Relaxed crystal structures

ZnS (P63mc), relaxed in r2SCANh:
{"group": "P6_3mc", "cell": {"a": 3.811, "c": 24.908}, "sites": [["Zn", "2a", 0, 0, 0], ["Zn", "2b", "1/3", "2/3", 0.1249], ["Zn", "2b", "1/3", "2/3", 0.3751], ["Zn", "2b", "1/3", "2/3", 0.75], ["S", "2a", 0, 0, 0.0937], ["S", "2b", "1/3", "2/3", 0.2186], ["S", "2b", "1/3", "2/3", 0.4688], ["S", "2b", "1/3", "2/3", 0.8438]]}

AgZn2GaSe4 (I-42m), relaxed in r2SCANh:
{"group": "I-42m", "cell": {"a": 5.823, "c": 11.183}, "sites": [["Ag", "2a", 0, 0, 0], ["Zn", "4d", 0, 0.5, 0.25], ["Ga", "2b", 0, 0, 0.5], ["Se", "8i", 0.234, 0.234, 0.3708]]}

Zn3BeS4 (I-42m), relaxed in r2SCANh:
{"group": "I-42m", "cell": {"a": 5.262, "c": 10.485}, "sites": [["Be", "2a", 0, 0, 0], ["Zn", "2b", 0, 0, 0.5], ["Zn", "4d", 0, 0.5, 0.25], ["S", "8i", 0.2329, 0.2329, 0.118]]}

Zn5SeS4 (I-4), relaxed in r2SCANh:
{"group": "I-4", "cell": {"a": 8.607, "c": 5.444}, "sites": [["Se", "2a", 0, 0, 0], ["S", "8g", 0.1977, 0.4005, 0.0002], ["Zn", "8g", 0.1036, 0.2059, 0.2603], ["Zn", "2d", 0, 0.5, 0.75]]}

AgZn2GaSe4 (I-4), relaxed in r2SCANh:
{"group": "I-4", "cell": {"a": 5.729, "c": 11.55}, "sites": [["Ag", "2a", 0, 0, 0], ["Zn", "2b", 0, 0, 0.5], ["Zn", "2c", 0, 0.5, 0.25], ["Ga", "2d", 0, 0.5, 0.75], ["Se", "8g", 0.2663, 0.2585, 0.131]]}
